Relaxed point defects in CuI (F-43m)

Each is one defect in a periodic cell, named by the atoms that it adds and removes. Nearby atoms may have rearranged, and its site needn't be the most stable one. Unless it was free, the lattice is the bulk crystal's, which may come from another functional.

Te in place of one I atom (Cu64I63Te, charge -1), relaxed in r2SCAN:
128
Lattice="-12.0472 0 12.0472 0 12.0472 12.0472 -12.0472 12.0472 0" pbc="T T T"
Cu -6.02 3.013 3.011
Cu -9.039 6.032 3.009
Cu -12.044 9.076 3.009
Cu -15.047 12.053 3.013
I -4.519 4.514 4.526
I -7.525 7.519 4.523
I -10.531 10.542 4.528
I -13.562 13.559 4.528
Cu -9.037 3.013 6.028
Cu -6.023 6.023 6.024
Cu -15.059 9.036 6.023
Cu -9.043 9.044 6.018
Cu -12.05 12.052 6.011
Cu -15.056 15.05 6.021
I -7.521 4.513 7.527
I -10.54 7.522 7.528
I -4.518 7.524 7.53
I -13.553 10.534 7.531
I -7.527 10.537 7.533
I -16.566 13.542 7.53
I -10.541 13.551 7.53
I -13.56 16.561 7.533
Cu -9.041 6.02 9.039
Cu -3.013 6.024 9.035
Cu -18.072 9.036 9.035
Cu -12.05 9.033 9.034
Cu -6.023 9.041 9.034
Cu -15.06 12.044 9.035
Cu -9.039 12.051 9.03
Cu -18.075 15.05 9.039
Cu -12.047 15.059 9.03
Cu -12.045 3.016 9.052
Cu -21.081 12.054 9.05
I -10.531 4.525 10.534
I -13.553 7.52 10.542
I -7.525 7.534 10.538
I -16.565 10.534 10.541
I -10.539 10.536 10.541
I -4.521 10.537 10.539
I -13.552 13.549 10.543
I -7.53 13.543 10.542
I -19.568 13.561 10.534
I -16.561 16.561 10.535
I -10.543 16.557 10.544
I -13.557 19.567 10.538
Cu -15.041 3.016 12.049
Cu -12.046 6.012 12.048
Cu -15.061 9.034 12.044
Cu -9.038 9.034 12.049
Cu -21.085 9.079 12.049
Cu -12.049 12.046 12.046
Cu -18.084 12.053 12.044
Cu -6.02 12.051 12.049
Cu -15.064 15.059 12.048
Cu -9.034 15.059 12.046
Cu -12.046 18.077 12.049
Cu -24.02 12.142 12.122
Cu -21.16 14.997 12.124
Cu -18.076 18.067 12.053
Cu -15.054 21.091 12.054
I -19.569 16.571 13.546
I -10.541 19.579 13.55
I -13.562 22.588 13.543
I -13.56 4.527 13.563
I -16.567 7.523 13.554
I -10.541 7.529 13.553
I -19.566 10.543 13.564
I -13.554 10.536 13.556
I -7.528 10.536 13.552
I -10.541 13.545 13.553
Te -22.588 13.566 13.559
I -16.564 13.551 13.553
I -4.52 13.553 13.554
I -13.55 16.557 13.551
I -7.533 16.558 13.557
I -16.562 19.571 13.553
Cu -21.156 12.134 14.985
Cu -24.023 14.996 14.987
Cu -15.055 6.021 15.053
Cu -18.077 9.044 15.052
Cu -12.045 9.034 15.056
Cu -9.035 12.047 15.06
Cu -15.064 12.051 15.056
Cu -18.088 15.061 15.058
Cu -12.049 15.059 15.06
Cu -21.084 18.06 15.057
Cu -15.058 18.073 15.062
Cu -18.071 21.081 15.062
I -13.557 7.535 16.569
I -16.561 10.537 16.567
I -10.543 10.537 16.567
I -19.57 13.544 16.571
I -13.553 13.543 16.565
I -7.53 13.55 16.565
I -22.595 16.573 16.573
I -16.562 16.558 16.564
I -10.538 16.558 16.562
I -19.578 19.57 16.566
I -13.548 19.577 16.56
I -16.566 22.582 16.566
Cu -15.061 9.041 18.072
Cu -6.024 12.045 18.07
Cu -18.077 12.059 18.064
Cu -12.045 12.052 18.075
Cu -21.083 15.062 18.054
Cu -15.06 15.061 18.072
Cu -24.089 18.068 18.066
Cu -18.071 18.069 18.07
Cu -12.051 18.073 18.069
Cu -21.081 21.083 18.072
I -13.555 10.537 19.574
I -16.565 13.545 19.577
I -10.54 13.551 19.576
I -19.577 16.558 19.58
I -13.552 16.559 19.575
I -22.588 19.571 19.58
I -16.565 19.569 19.577
I -19.577 22.583 19.576
Cu -15.054 12.059 21.088
Cu -18.07 15.061 21.082
Cu -21.08 18.073 21.084
Cu -15.06 18.07 21.082
Cu -24.088 21.091 21.088
I -13.558 13.547 22.581
I -16.567 16.56 22.59
I -19.582 19.578 22.594
I -22.599 22.591 22.58
Cu -18.073 18.073 24.091

Te in place of one I atom (Cu64I63Te, charge +1), relaxed in r2SCAN:
128
Lattice="-12.0472 0 12.0472 0 12.0472 12.0472 -12.0472 12.0472 0" pbc="T T T"
Cu -3.007 3.007 -0.002
Cu -3.013 6.02 3.01
Cu -12.048 9.045 3.013
Cu -6.029 9.036 3.007
Cu -15.05 12.045 3.013
I -4.518 4.505 4.522
I -7.527 7.515 4.519
I -10.531 10.539 4.52
I -13.534 13.561 4.499
Cu -6.023 6.019 6.022
Cu -9.04 9.036 6.017
Cu -3.014 9.033 6.024
Cu -12.049 12.044 6.013
Cu -6.028 12.048 6.019
Cu -15.053 15.044 6.016
Cu -9.035 15.054 6.016
Cu -12.048 18.067 6.023
I -7.525 4.506 7.527
I -10.539 7.524 7.526
I -4.517 7.515 7.529
I -13.549 10.541 7.521
I -7.528 10.532 7.532
I -10.54 13.544 7.53
I -16.564 13.552 7.53
I -13.557 16.552 7.531
Cu -12.049 3.007 9.041
Cu -9.036 6.02 9.034
Cu -12.049 9.031 9.033
Cu -6.023 9.033 9.032
Cu -21.082 12.044 9.044
Cu -15.062 12.039 9.033
Cu -9.036 12.042 9.033
Cu -3.009 12.048 9.038
Cu -18.078 15.045 9.041
Cu -12.046 15.052 9.032
Cu -6.023 15.053 9.033
Cu -15.06 18.065 9.034
Cu -9.035 18.066 9.035
Cu -12.045 21.082 9.038
I -10.544 4.53 10.53
I -13.56 7.528 10.535
I -7.527 7.525 10.538
I -16.573 10.54 10.547
I -10.539 10.532 10.54
I -4.521 10.531 10.541
I -13.555 13.547 10.54
I -7.529 13.541 10.541
I -16.563 16.552 10.538
I -10.544 16.556 10.542
I -13.555 19.561 10.539
I -19.593 13.561 10.559
Cu -12.05 6.02 12.046
Cu -21.081 9.044 12.047
Cu -15.061 9.031 12.046
Cu -9.036 9.031 12.047
Cu -18.081 12.043 12.046
Cu -12.049 12.041 12.046
Cu -6.023 12.043 12.046
Cu -15.062 15.052 12.049
Cu -9.035 15.054 12.046
Cu -18.071 18.067 12.047
Cu -12.045 18.07 12.05
Cu -6.024 18.066 12.046
Cu -24.007 12.114 12.129
Cu -21.156 15.035 12.12
Cu -15.054 21.084 12.051
I -13.553 22.587 13.543
I -13.565 4.527 13.552
I -16.568 7.524 13.555
I -10.539 7.527 13.553
I -19.576 10.54 13.567
I -13.555 10.531 13.556
I -7.527 10.532 13.552
I -16.563 13.544 13.554
I -10.541 13.542 13.553
I -4.519 13.545 13.553
Te -22.589 13.561 13.553
I -19.565 16.576 13.556
I -13.552 16.556 13.551
I -7.53 16.556 13.556
I -16.561 19.571 13.551
I -10.54 19.576 13.555
Cu -21.171 12.115 14.976
Cu -24.02 15.032 14.987
Cu -12.047 9.03 15.057
Cu -15.061 12.042 15.058
Cu -9.035 12.041 15.06
Cu -18.077 15.053 15.06
Cu -12.049 15.053 15.059
Cu -6.022 15.052 15.057
Cu -21.08 18.068 15.062
Cu -15.06 18.066 15.059
Cu -9.038 18.069 15.056
Cu -18.069 21.078 15.059
I -13.556 7.525 16.567
I -16.562 10.531 16.565
I -10.543 10.532 16.567
I -19.57 13.543 16.571
I -13.554 13.541 16.565
I -7.527 13.547 16.567
I -22.586 16.577 16.577
I -16.56 16.559 16.565
I -10.538 16.556 16.565
I -19.567 19.576 16.574
I -13.547 19.574 16.559
I -16.555 22.588 16.561
Cu -12.048 12.043 18.071
Cu -15.061 15.052 18.071
Cu -9.038 15.052 18.072
Cu -18.069 18.063 18.073
Cu -12.048 18.066 18.07
Cu -21.083 21.078 18.072
Cu -15.058 21.076 18.068
Cu -18.07 24.086 18.072
I -13.554 10.531 19.573
I -16.565 13.542 19.576
I -10.542 13.545 19.575
I -19.576 16.56 19.58
I -13.554 16.56 19.573
I -22.59 19.571 19.579
I -16.565 19.576 19.577
I -19.581 22.587 19.586
Cu -15.061 18.065 21.08
Cu -18.073 21.077 21.084
I -13.559 13.543 22.583
I -16.569 16.561 22.588
I -19.582 19.574 22.594
I -22.599 22.583 22.585

Te in place of one I atom (Cu64I63Te, atomic moments summing to 0.9 μB), relaxed in r2SCAN:
128
Lattice="-12.0472 0 12.0472 0 12.0472 12.0472 -12.0472 12.0472 0" pbc="T T T"
Cu -6.023 3.011 3.01
Cu -9.037 6.025 3.011
Cu -3.011 6.024 3.011
Cu -6.026 9.037 3.01
Cu -12.046 9.051 3.011
Cu -15.052 12.049 3.012
I -4.518 4.509 4.523
I -7.524 7.514 4.523
I -10.526 10.536 4.525
I -13.542 13.565 4.508
Cu -9.037 3.011 6.024
Cu -6.022 6.021 6.025
Cu 0 6.024 6.023
Cu -9.036 9.037 6.021
Cu -3.015 9.037 6.025
Cu -12.048 12.048 6.015
Cu -15.056 15.051 6.02
I -7.524 4.509 7.53
I -10.539 7.524 7.527
I -4.517 7.519 7.53
I -13.549 10.539 7.525
I -7.526 10.535 7.535
I -16.565 13.548 7.53
I -10.541 13.548 7.535
I -13.556 16.556 7.532
Cu -12.048 3.012 9.04
Cu -9.036 6.024 9.035
Cu -3.016 6.02 9.032
Cu -12.047 9.033 9.035
Cu -6.023 9.037 9.033
Cu -0.001 9.037 9.036
Cu -21.082 12.049 9.043
Cu -15.059 12.043 9.036
Cu -9.036 12.046 9.034
Cu -18.075 15.05 9.039
Cu -12.045 15.057 9.034
Cu -6.023 15.055 9.035
Cu -9.036 18.07 9.036
I -10.542 4.533 10.532
I -13.557 7.526 10.538
I -7.525 7.53 10.539
I -16.571 10.54 10.548
I -10.538 10.535 10.542
I -4.523 10.534 10.539
I -7.53 13.542 10.542
I -13.552 13.55 10.542
I -16.563 16.555 10.539
I -10.543 16.558 10.545
I -13.559 19.56 10.536
I -19.588 13.566 10.554
Cu -15.055 3.012 12.046
Cu -12.049 6.024 12.048
Cu -6.024 6.024 12.047
Cu -15.06 9.034 12.047
Cu -9.036 9.034 12.047
Cu -3.011 9.037 12.047
Cu -21.084 9.05 12.047
Cu -18.081 12.049 12.047
Cu -12.048 12.045 12.046
Cu -6.024 12.046 12.047
Cu -15.061 15.057 12.049
Cu -9.035 15.057 12.046
Cu -12.046 18.074 12.049
Cu -6.025 18.07 12.047
Cu -24.018 12.119 12.119
Cu -21.159 15.029 12.122
I -13.56 22.584 13.54
I -13.563 4.529 13.553
I -16.566 7.523 13.556
I -10.543 7.535 13.555
I -19.57 10.536 13.567
I -13.553 10.535 13.557
I -7.529 10.535 13.551
I -16.56 13.548 13.554
I -10.541 13.544 13.553
I -4.523 13.549 13.554
Te -22.587 13.552 13.55
I -19.565 16.579 13.555
I -13.55 16.557 13.551
I -7.532 16.558 13.556
I -16.562 19.572 13.552
I -10.54 19.574 13.554
Cu -21.159 12.12 14.984
Cu -24.018 15.021 14.984
Cu -9.036 6.025 15.058
Cu -12.049 9.035 15.059
Cu -6.024 9.034 15.059
Cu -15.061 12.046 15.058
Cu -9.036 12.045 15.059
Cu -18.076 15.058 15.06
Cu -12.049 15.056 15.06
Cu -15.058 18.07 15.059
I -13.556 7.53 16.57
I -16.56 10.535 16.568
I -10.543 10.535 16.566
I -19.566 13.547 16.576
I -13.552 13.542 16.565
I -7.53 13.55 16.565
I -22.586 16.579 16.576
I -16.559 16.56 16.566
I -10.538 16.557 16.563
I -19.572 19.573 16.571
I -13.547 19.575 16.559
I -16.559 22.586 16.563
Cu -9.036 9.034 18.071
Cu -12.048 12.046 18.071
Cu -6.025 12.043 18.069
Cu -18.073 12.051 18.068
Cu -21.082 15.058 18.066
Cu -15.06 15.055 18.071
Cu -18.07 18.066 18.072
Cu -12.048 18.07 18.069
Cu -15.058 21.079 18.07
I -13.557 10.535 19.572
I -16.565 13.544 19.577
I -10.541 13.548 19.572
I -19.576 16.56 19.583
I -13.553 16.56 19.572
I -22.59 19.571 19.579
I -16.564 19.572 19.577
I -19.579 22.586 19.583
Cu -15.058 12.052 21.084
Cu -15.06 18.066 21.081
Cu -18.072 21.079 21.084
I -13.563 13.549 22.578
I -16.57 16.561 22.589
I -19.582 19.575 22.596
I -22.601 22.582 22.579
